Relaxed structures: amorphous Si45Sb22Te33

A learned potential made each cell by melting and quenching, and DFT then relaxed it at 0 K.

A cell of the glass, with its volume free (22 Sb, 45 Si and 33 Te atoms), relaxed in r2SCAN+rVV10:
100
Lattice="14.3296 0 0 0 14.3296 0 0 0 14.3296" pbc="T T T"
Sb 10.753 8.086 0.221
Si 3.173 0.241 0.258
Si 0.719 0.779 0.341
Si 9.41 4.159 0.275
Te 13.458 5.059 0.322
Te 2.259 3.865 0.736
Te 0.092 9.32 0.732
Si 4.726 3.618 0.864
Si 3.554 12.29 0.854
Te 10.751 2.205 1.161
Te 7.1 0.579 1.316
Te 10.086 11.596 1.269
Si 14.063 11.683 1.588
Si 4.715 1.452 1.695
Te 5.758 5.664 2.012
Si 8.266 5.171 2.106
Si 9.591 7.126 2.34
Sb 5.806 11.97 2.25
Si 1.853 12.24 2.45
Sb 0.015 1.712 2.722
Si 8.925 1.675 2.813
Si 0.589 8.796 3.227
Te 1.614 6.501 3.344
Sb 12.054 11.678 3.259
Te 8.458 9.115 3.408
Te 4.55 9.523 3.429
Si 1.787 14.303 3.645
Si 12.485 14.296 3.646
Sb 11.521 6.13 3.846
Si 3.861 1.084 3.866
Si 2.212 10.418 3.877
Te 8.514 3.716 4.195
Sb 12.512 8.847 4.255
Te 9.948 14.324 4.366
Te 3.908 3.347 5.04
Sb 3.866 6.938 4.972
Te 5.496 13.856 5.032
Sb 7.508 7.349 5.373
Sb 14.211 3.29 5.694
Si 1.216 13.511 5.77
Si 13.257 13.983 5.859
Si 1.863 11.238 6.042
Te 10.081 6.412 6.273
Te 7.921 11.626 6.502
Si 2.186 2.652 6.776
Sb 14.095 9.862 6.844
Sb 11.998 11.889 6.763
Te 8.616 1.469 6.908
Te 0.564 5.827 6.956
Sb 2.817 8.204 7.215
Si 7.217 9.271 7.151
Si 2.378 0.407 7.397
Si 4.472 13.678 7.385
Te 12.877 1.573 7.518
Si 3.702 11.444 7.557
Si 5.007 9.527 7.917
Te 7.005 3.467 8.222
Sb 1.987 4.275 8.844
Te 4.451 5.698 8.754
Te 9.903 14.226 8.831
Te 9.012 8.628 8.854
Si 7.924 12.643 8.872
Sb 13.193 7.277 8.953
Si 5.972 13.93 9.223
Te 13.388 12.949 9.259
Si 1.509 13.734 9.32
Si 2.47 11.569 9.563
Sb 0.194 10.303 9.754
Si 6.549 1.783 9.96
Te 12.785 4.687 10.13
Si 5.286 9.313 10.245
Si 4.132 7.296 10.734
Si 7.599 9.252 10.889
Si 8.408 11.423 10.865
Sb 8.498 5.687 10.965
Te 4.419 2.663 11.263
Te 11.705 8.314 11.306
Si 4.03 11.033 11.286
Te 10.875 11.756 11.294
Si 5.138 13.087 11.293
Si 1.557 0.231 11.486
Te 1.74 7.833 11.472
Si 11.047 5.905 11.559
Te 8.399 1.606 11.707
Te 12.182 1.531 11.777
Si 3.731 0.36 12.322
Sb 0.773 4.36 12.403
Te 0.842 12.305 12.543
Si 0.193 1.806 12.598
Si 7.959 3.857 12.753
Te 7.227 12.687 12.803
Sb 5.255 6.61 12.918
Sb 8.124 7.735 13.038
Si 5.635 4.058 13.117
Sb 11.051 13.695 13.532
Si 3.927 10.521 13.61
Si 11.126 5.607 13.858
Sb 2.933 8.081 14.13
Sb 6.473 10.319 14.313
Si 13.602 13.258 14.284

A cell of the glass, with its volume free (22 Sb, 45 Si and 33 Te atoms), relaxed in r2SCAN+rVV10:
100
Lattice="14.4147 0 0 0 14.4147 0 0 0 14.4147" pbc="T T T"
Si 1.467 6.124 0.035
Si 12.133 2.967 0.109
Te 5.369 5.417 0.097
Si 13.069 10.522 0.178
Si 10.62 7.518 0.31
Sb 2.903 3.987 0.477
Te 9.23 9.604 0.673
Te 5.156 1.088 0.809
Sb 9.758 3.561 0.949
Sb 8.251 0.318 1.409
Te 2.885 12.001 1.355
Si 14.293 7.118 1.46
Te 11.098 13.794 1.705
Te 13.8 3.252 1.981
Si 10.624 5.823 2.026
Sb 7.103 12.102 1.992
Sb 14.059 11.155 2.507
Si 12.923 5.549 2.597
Si 0.752 8.779 2.922
Sb 2.294 1.251 3.215
Te 3.276 8.668 3.187
Si 3.467 13.314 3.446
Te 4.271 3.294 3.549
Te 6.935 8.689 3.552
Te 11.741 9.017 3.591
Sb 6.854 5.878 3.74
Si 5.759 13.091 4.017
Si 9.477 5.832 4.119
Te 6.79 0.994 4.285
Te 10.772 1.9 4.547
Sb 1.795 5.091 4.537
Si 13.611 5.78 4.814
Si 13.833 8.119 4.755
Te 9.533 12.589 4.99
Si 10.197 7.754 5.272
Te 2.004 12.457 5.29
Si 10.284 4.138 5.606
Sb 3.099 7.403 5.717
Si 8.225 8.871 5.72
Te 13.319 1.139 5.771
Sb 2.021 0.874 6.078
Sb 4.602 2.344 6.234
Si 5.962 11.992 6.166
Sb 5.607 5.873 6.364
Si 8.117 11.08 6.396
Si 12.233 5.011 6.58
Sb 8.63 0.329 6.697
Si 13.36 8.667 6.948
Te 2.177 3.894 7.04
Te 8.194 3.748 7.098
Si 11.56 7.181 7.071
Te 4.134 10.432 7.078
Te 12.357 10.933 7.359
Si 7.123 7.748 7.462
Te 6.06 13.923 7.797
Sb 12.442 1.376 8.493
Te 0.483 7.631 8.647
Sb 13.495 4.02 8.654
Si 5.669 9.053 8.692
Si 8.761 11.243 8.657
Si 10.701 7.686 9.144
Si 10.703 10.023 9.113
Te 9.797 13.474 9.096
Te 1.903 14.409 9.188
Si 8.503 7.058 9.281
Te 5.117 2.707 9.521
Si 8.252 4.773 9.454
Sb 1.634 9.932 9.768
Te 4.551 7.024 9.955
Te 6.765 10.84 10.165
Si 14.08 0.425 10.46
Si 6.113 4.86 10.469
Sb 13.884 11.912 10.499
Si 11.894 4.342 10.693
Te 1.942 4.807 10.838
Sb 9.627 3.03 10.855
Si 11.611 6.65 11.054
Te 3.601 13.672 11.339
Sb 11.845 10.174 11.396
Si 4.283 1.655 11.665
Te 7.928 7.843 11.687
Te 11.679 0.027 11.917
Si 0.916 9.009 12.071
Si 13.503 7.505 12.174
Si 0.364 1.86 12.281
Si 2.457 2.95 12.459
Si 13.213 3.648 12.55
Si 0.227 5.503 12.6
Si 6.66 4.203 12.749
Si 9.881 6.572 12.678
Te 8.02 0.104 12.834
Si 6.174 1.86 13.008
Si 9.004 4.431 12.994
Sb 0.64 11.365 13.095
Te 2.822 8.027 13.467
Sb 10.782 11.584 13.711
Te 0.377 0.309 14.335
Si 12.289 0.657 14.287
Si 12.858 8.171 14.34
Sb 5.201 12.804 14.297

A cell of the glass, with its volume free (22 Sb, 45 Si and 33 Te atoms), relaxed in r2SCAN+rVV10:
100
Lattice="14.3295 0 0 0 14.3295 0 0 0 14.3295" pbc="T T T"
Sb 4.388 7.561 0.195
Te 7.374 2.297 0.281
Si 7.038 7.198 0.289
Te 3.212 1.934 0.384
Si 8.023 9.278 0.576
Te 13.805 5.318 0.731
Si 11.824 8.947 0.716
Sb 11.174 1.205 0.787
Si 13.561 11.915 0.985
Si 6.724 14.323 1.102
Sb 13.914 1.893 1.444
Si 2.989 12.753 1.457
Sb 3.536 4.446 1.713
Si 4.449 0.252 1.792
Si 6.084 3.847 1.929
Si 9.668 4.973 1.857
Sb 11.247 12.854 1.945
Si 7.454 5.73 2.099
Si 13.75 9.819 2.077
Te 3.818 10.585 2.477
Te 0.713 13.391 2.568
Si 10.22 2.781 2.671
Si 10.746 8.661 2.771
Si 13.084 5.562 3.144
Te 8.357 9.621 3.059
Te 8.115 13.694 3.168
Si 10.923 6.412 3.263
Si 6.416 2.673 3.9
Te 12.549 3.09 3.853
Sb 1.478 9.911 3.905
Si 8.55 1.722 4.048
Te 4.118 6.98 3.982
Te 2.698 3.097 4.167
Te 12.243 10.041 4.245
Sb 4.538 0.911 4.373
Sb 6.961 6.871 4.434
Te 0.45 6.336 4.753
Te 10.251 5.886 5.615
Te 5.963 11.796 5.664
Te 6.306 4.321 5.822
Si 3.714 5.067 5.771
Te 13.138 0.077 5.863
Te 2.264 11.968 5.895
Sb 8.683 11.742 6.446
Te 8.928 1.574 6.546
Sb 3.977 9.925 7.034
Sb 14.164 10.714 7.076
Sb 11.949 2.289 7.238
Sb 12.671 6.314 7.26
Sb 11.896 12.617 7.593
Sb 7.044 13.81 7.672
Te 0.247 3.646 7.965
Te 1.52 8.219 8.057
Sb 5.264 6.997 8.436
Te 11.877 9.031 8.352
Sb 2.811 5.426 8.725
Te 8.359 8.059 8.683
Si 8.106 10.641 8.704
Te 4.365 2.976 8.905
Te 10.653 5.084 9.024
Sb 6.694 4.505 9.239
Si 13.883 12.107 9.234
Te 1.084 14.094 9.311
Sb 3.911 11.643 9.36
Te 11.211 0.928 9.621
Si 6.392 11.408 10.093
Te 9.817 11.66 10.338
Te 7.522 0.983 10.391
Si 14.015 3.334 10.405
Si 1.208 9.082 10.437
Si 13.585 1.035 10.514
Si 4.917 8.063 10.774
Si 12.244 4.813 10.92
Si 12.281 8.968 10.888
Si 3.325 9.702 10.978
Si 13.929 10.704 11.13
Si 8.426 8.128 11.242
Si 2.445 5.639 11.364
Si 6.583 9.546 11.533
Si 6.615 13.314 11.538
Si 10.191 9.518 11.65
Si 12.931 6.89 11.83
Si 0.887 7.291 11.864
Te 1.563 3.39 12.072
Sb 6.334 4.525 12.081
Te 4.079 13.832 12.128
Si 4.488 6.336 12.245
Te 10.898 3.429 12.554
Si 8.148 6.297 12.754
Te 13.652 0.149 12.897
Si 0.261 12.036 13.095
Si 3.342 9.876 13.328
Si 2.682 12.143 13.528
Sb 10.136 12.554 13.643
Si 7.516 12.891 13.669
Si 10.105 5.459 13.876
Si 10.048 9.968 13.907
Sb 6.134 10.7 13.893
Si 12.005 6.851 13.996
Te 1.099 8.736 13.992

A cell of the glass, with its volume free (22 Sb, 45 Si and 33 Te atoms), relaxed in r2SCAN+rVV10:
100
Lattice="14.3774 0 0 0 14.3774 0 0 0 14.3774" pbc="T T T"
Si 2.589 1.145 0.129
Te 12.043 10.406 0.326
Sb 12.151 4.441 0.415
Si 7.259 5.554 0.447
Te 13.171 14.238 0.351
Sb 10.746 1.842 0.464
Si 9.249 6.885 0.628
Te 6.062 9.089 0.67
Te 8.675 13.097 0.884
Si 2.987 3.341 1
Si 8.536 9.098 1.08
Te 2.987 7.144 1.403
Si 0.984 0.141 1.598
Te 6.35 1.457 1.812
Te 4.251 12.256 2.065
Te 0.869 4.029 2.267
Te 10.872 6.102 2.408
Si 6.233 5.079 2.519
Si 4.751 3.233 2.552
Te 0.788 10.359 2.836
Si 1.859 12.686 2.921
Sb 12.21 12.697 3.113
Si 0.449 1.704 3.25
Si 4.665 6.624 3.238
Si 9.551 13.01 3.242
Te 8.84 8.994 3.606
Sb 12.301 1.157 3.77
Sb 4.977 9.06 3.963
Te 8.157 4.696 4.152
Sb 5.062 14.013 4.366
Te 8.797 0.674 4.541
Si 2.373 9.141 4.481
Si 8.524 11.362 4.535
Si 3.762 3.219 4.723
Si 3.581 5.567 5.018
Te 1.358 6.848 5.073
Sb 2.368 13.453 5.423
Sb 1.657 1.906 5.486
Te 12.064 4.32 5.544
Te 12.276 10.916 5.459
Sb 6.181 11.679 5.771
Si 12.151 0.596 6.309
Si 10.035 11.62 6.297
Si 6.943 4.417 6.359
Te 5.443 2.329 6.502
Si 10.027 13.994 6.543
Te 2.291 10.418 6.615
Sb 10.321 6.303 6.709
Sb 5.092 8.809 6.849
Te 7.904 8.236 7.071
Sb 4.944 5.915 7.193
Si 12.085 2.644 7.385
Te 13.699 13.435 7.586
Te 1.025 4.706 7.824
Sb 13.777 8.546 7.802
Si 8.749 4.535 7.958
Si 8.976 10.346 7.956
Te 7.119 11.94 8.554
Te 8.923 0.489 8.655
Si 10.11 2.738 8.655
Te 3.056 0.414 8.811
Si 13.933 2.893 8.81
Si 11.542 7.431 8.794
Si 0.521 0.734 9.099
Si 0.342 6.659 9.336
Si 10.117 9.162 9.624
Sb 0.212 10.758 9.572
Te 3.534 10.879 9.742
Sb 3.842 8.031 9.897
Sb 7.733 5.6 10.14
Te 3.594 4.414 10.22
Si 12.722 6.105 10.386
Te 11.692 11.009 10.585
Si 12.931 3.779 10.723
Si 3.443 1.924 10.785
Si 10.751 2.955 10.928
Si 1.627 7.429 11.114
Si 5.841 4.258 11.383
Te 0.073 14.221 11.422
Te 5.832 1.672 11.651
Sb 8.654 8.566 11.769
Si 0.65 9.478 11.813
Si 9.4 4.595 11.919
Sb 8.354 11.358 12.084
Te 10.386 0.797 12.201
Sb 5.695 8.391 12.184
Si 1.694 1.55 12.347
Sb 4.567 11.344 12.303
Si 12.387 7.217 12.424
Si 12.726 9.512 12.427
Sb 0.109 3.579 12.786
Si 1.488 5.799 12.807
Si 5.562 5.789 13.152
Si 10.589 6.043 13.288
Te 2.131 10.518 13.596
Te 8.186 3.326 13.834
Si 3.416 5.316 14.084
Te 14.191 7.095 14.308
Si 9.526 10.891 14.322
Sb 4.894 14.229 14.305

A cell of the glass, with its volume free (22 Sb, 45 Si and 33 Te atoms), relaxed in r2SCAN+rVV10:
100
Lattice="14.5259 0 0 0 14.5259 0 0 0 14.5259" pbc="T T T"
Sb 1.559 11.4 0.011
Te 3.86 3.116 0.134
Si 0.269 5.051 0.283
Sb 13.751 13.967 0.263
Si 1.225 2.959 0.367
Te 7.233 5.151 0.431
Si 4.803 8.777 0.418
Si 2.117 6.379 0.845
Sb 8.361 8.796 0.933
Sb 7.174 13.19 1.327
Si 3.089 9.942 1.485
Te 10.046 1.784 1.627
Te 1.871 14.289 1.554
Sb 11.223 11.297 1.664
Si 3.612 4.949 1.971
Si 8.688 11.142 2.029
Si 12.184 0.561 2.143
Sb 12.875 4.623 2.239
Si 1.698 8.209 2.234
Te 13.821 9.144 2.232
Si 5.772 5.863 2.345
Si 6.134 8.18 2.255
Si 1.199 2.043 2.504
Si 13.488 2.2 3.2
Si 11.727 13.136 3.361
Sb 3.855 11.393 3.5
Te 6.199 2.241 3.654
Te 9.144 5.277 3.701
Sb 2.249 3.939 3.96
Si 6.69 4.695 4.113
Si 7.937 10.83 4.201
Si 14.341 10.48 4.34
Te 14.089 12.987 4.316
Sb 5.714 9.447 4.497
Te 2.458 7.643 4.581
Sb 13.577 5.89 4.909
Te 3.017 0.093 4.954
Si 2.047 10.114 4.997
Sb 11.284 7.956 5.172
Te 7.969 13.153 5.244
Si 10.547 13.216 5.388
Si 13.02 1.991 5.542
Sb 4.25 2.673 5.618
Si 9.372 9.759 5.707
Si 9.898 4.137 5.798
Te 9.056 1.819 5.998
Si 12.831 9.884 6
Si 12.168 4.049 6.205
Te 5.669 5.414 6.235
Si 11.258 0.647 6.477
Si 10.981 11.229 6.536
Sb 4.286 13.276 7.032
Te 0.549 1.678 7.128
Te 0.903 5.621 7.241
Si 1.997 10.143 7.354
Te 8.928 5.745 7.64
Te 7.865 9.104 7.625
Sb 11.541 7.059 7.91
Te 3.797 8.546 8.057
Sb 14.106 9.239 8.211
Te 1.882 12.474 8.273
Si 0.104 3.716 8.668
Te 4.595 0.98 8.765
Sb 12.01 3.462 8.806
Si 10.802 11.038 8.878
Sb 12.095 0.548 9.001
Si 9.97 8.83 9.04
Te 6.91 12.082 9.31
Te 7.449 2.972 9.364
Si 9.567 4.308 9.651
Te 13.14 11.438 9.749
Sb 1.761 7.277 9.903
Si 9.297 12.296 10.172
Te 3.183 4.795 10.382
Si 6.046 14.184 10.407
Si 9.992 14.504 10.554
Si 7.916 1.024 10.883
Si 0.998 3.615 10.888
Te 13.498 6.697 11.129
Si 9.411 8.038 11.204
Te 3.881 10.395 11.174
Te 1.312 1.134 11.386
Te 6.898 8.52 11.484
Te 9.789 5.578 11.809
Si 2.621 8.409 12.106
Si 14.144 4.762 12.512
Te 11.081 9.228 12.653
Sb 9.329 11.458 12.688
Sb 4.863 14.154 12.711
Te 12.37 2.969 12.887
Sb 5.214 5.149 12.915
Sb 10.929 13.8 12.978
Te 0.451 9.236 13.057
Te 7.762 1.996 13.196
Si 3.742 11.879 13.201
Si 14.447 1.588 13.486
Si 6.6 9.729 13.728
Si 3.659 7.109 13.765
Si 6.009 12.033 13.846
Si 8.956 0.167 14.518

A cell of the glass, with its volume free (22 Sb, 45 Si and 33 Te atoms), relaxed in r2SCAN+rVV10:
100
Lattice="14.4473 0 0 0 14.4473 0 0 0 14.4473" pbc="T T T"
Si 2.282 6.229 0.154
Si 6.076 10.046 0.248
Si 3.872 9.138 0.302
Sb 13.659 12.519 0.868
Si 9.814 1.374 0.971
Si 0.248 6.656 1.205
Sb 9.702 7.93 1.193
Sb 14.148 9.159 1.516
Te 6.807 3.881 1.7
Te 4.146 6.992 1.687
Sb 2.295 10.664 1.736
Si 6.598 14.091 1.821
Si 2.905 0.094 2.039
Te 13.781 2.064 2.021
Sb 9.96 5.082 1.98
Si 7.83 1.604 2.228
Si 0.571 14.282 2.283
Si 6.873 10.524 2.425
Sb 8.623 12.421 2.371
Si 11.506 1.096 2.627
Te 3.297 2.383 3.118
Te 11.822 13.024 3.313
Si 4.792 13.695 3.299
Sb 7.762 8.243 3.364
Te 0.025 5.416 3.553
Si 11.848 5.876 3.902
Te 4.911 11.222 3.896
Sb 6.227 4.774 4.368
Sb 13.872 9.512 4.405
Si 8.348 1.302 4.525
Te 0.033 13.275 4.507
Si 10.661 1.915 4.676
Si 4.52 0.983 4.867
Sb 8.969 5.633 4.875
Te 9.906 9.607 4.91
Si 0.709 7.396 5.15
Te 3.202 7.757 5.249
Si 11.907 7.931 5.187
Si 11.041 4.146 5.317
Te 7.793 13.435 5.274
Sb 6.459 2.4 5.934
Te 12.079 0.682 6.363
Te 2.624 0.715 6.561
Te 6.492 9.739 7.129
Si 8.853 8.92 7.228
Si 8.901 6.598 7.274
Si 14.362 6.739 7.289
Te 3.308 11.245 7.286
Si 11.788 4.203 7.547
Te 14.326 4.225 7.502
Si 12.229 7.671 7.568
Sb 6.613 5.391 7.715
Si 3.383 7.072 7.691
Sb 3.56 4.503 7.772
Te 13.92 11.13 7.771
Sb 9.592 12.777 8.18
Si 11.373 2.093 8.311
Te 8.899 2.206 8.256
Si 5.554 7.67 8.311
Si 3.637 13.577 8.262
Si 10.764 6.074 8.522
Te 5.828 0.256 8.838
Si 12.158 9.64 8.837
Si 1.415 7.519 8.878
Si 9.893 10.282 8.873
Si 0.786 9.685 9.408
Si 2.771 10.875 9.73
Si 7.68 13.304 9.94
Te 12.881 1.185 10.062
Sb 7.491 4.062 10.171
Si 3.116 4.723 10.271
Te 2.167 13.253 10.312
Sb 11.401 13.166 10.46
Te 2.445 2.348 10.623
Si 5.758 7.8 10.624
Si 1.401 6.222 10.857
Sb 9.704 5.812 11.014
Si 8.793 10.001 10.952
Te 13.342 9.194 11.052
Si 6.887 11.397 11.058
Sb 9.208 0.535 11.409
Si 8.006 7.862 11.375
Sb 4.613 10.05 11.426
Sb 13.675 4.909 11.478
Te 5.162 5.573 11.741
Sb 0.578 2.672 12.705
Te 2.243 7.94 12.659
Te 10.459 10.558 12.799
Te 6.615 1.501 12.906
Si 6.817 11.874 13.343
Te 12.484 14.21 13.432
Te 1.757 11.996 13.671
Si 9.931 14.17 13.759
Sb 3.255 -0.001 13.895
Te 12.916 6.32 13.893
Te 7.325 7.75 13.962
Te 10.589 3.399 14.13
Si 5.822 13.894 14.06
Te 2.715 3.812 14.197
Si 8.975 12.093 14.208
